Relaxed structures: AlAs0.0625P0.9375/Al0.8125Ga0.1875P on GaP(001)

Each layer is strained to the substrate's lattice, and an alloy is one quasirandom cell.

A superlattice of the two layers (Al43As2Ga5P46), relaxed in r2SCAN:
96
Lattice="7.6863 0 0 0 7.6863 0 0 0 32.991" pbc="T T T"
Al 3.885 0 0.663
Al 7.644 0 0.662
Al 3.847 3.844 0.702
Al 7.682 3.844 0.702
P 5.765 0 2.079
P 1.921 3.844 2.075
P 5.765 3.844 2.079
As 1.921 7.685 2.075
Al 5.765 1.923 3.454
Al 1.921 1.961 3.488
Al 1.921 5.725 3.49
Al 5.765 5.763 3.454
P 3.851 1.927 4.843
P 7.678 1.927 4.843
P 3.851 5.759 4.843
P 7.678 5.759 4.844
Al 0 0 6.211
Al 3.843 0 6.211
Al 3.849 3.843 6.219
Al 7.68 3.843 6.219
P 1.922 0 7.586
P 5.765 0 7.586
P 1.922 3.843 7.587
P 5.765 3.843 7.587
Al 1.921 1.921 8.962
Al 5.765 1.927 8.954
Al 1.921 5.765 8.962
Al 5.765 5.759 8.954
P 3.849 1.93 10.33
P 7.68 1.929 10.331
P 3.849 5.757 10.33
P 7.68 5.757 10.331
Al 3.883 0 11.684
Al 7.646 0 11.686
Al 3.845 3.843 11.719
Al 7.684 3.843 11.719
As 1.923 0.001 13.1
P 5.763 0 13.1
P 1.921 3.843 13.096
P 5.764 3.843 13.095
Al 5.764 1.926 14.473
Al 1.921 1.964 14.513
Al 1.921 5.723 14.51
Al 5.764 5.761 14.473
P 3.853 1.928 15.864
P 7.675 1.929 15.865
P 3.852 5.758 15.862
P 7.676 5.758 15.863
Ga 3.854 3.845 17.241
Al 7.678 3.845 17.238
Al 3.844 7.685 17.23
Al 7.685 7.685 17.23
P 1.923 0 18.599
P 5.763 0 18.602
P 1.921 3.843 18.599
P 5.767 3.842 18.617
Al 1.923 1.922 19.971
Al 5.763 1.92 19.978
Al 1.923 5.763 19.969
Ga 5.762 5.764 19.977
P 0.002 1.922 21.342
P 3.842 1.92 21.344
P 0.003 5.765 21.342
P 3.84 5.767 21.344
Al 0 0 22.713
Al 3.844 0 22.715
Ga 3.844 3.844 22.712
Al 7.685 3.843 22.71
P 5.764 0 24.085
P 1.92 3.844 24.082
P 5.766 3.843 24.083
P 1.923 7.685 24.083
Al 1.923 1.922 25.452
Al 5.763 1.923 25.453
Al 1.923 5.763 25.452
Al 5.763 5.763 25.453
P 0 1.922 26.823
P 3.843 1.919 26.824
P 0.001 5.765 26.821
P 3.842 5.767 26.823
Al 0.003 3.845 28.189
Ga 3.841 3.844 28.191
Al 0.001 7.685 28.195
Al 3.842 7.685 28.198
P 5.766 3.841 29.55
P 1.921 0 29.568
P 5.765 0.001 29.565
P 1.921 3.843 29.567
Al 1.923 1.923 30.937
Al 5.763 1.93 30.926
Al 1.923 5.764 30.936
Ga 5.763 5.754 30.923
P 3.85 1.932 32.304
P 7.679 1.933 32.302
P 3.849 5.756 32.304
P 7.679 5.755 32.302
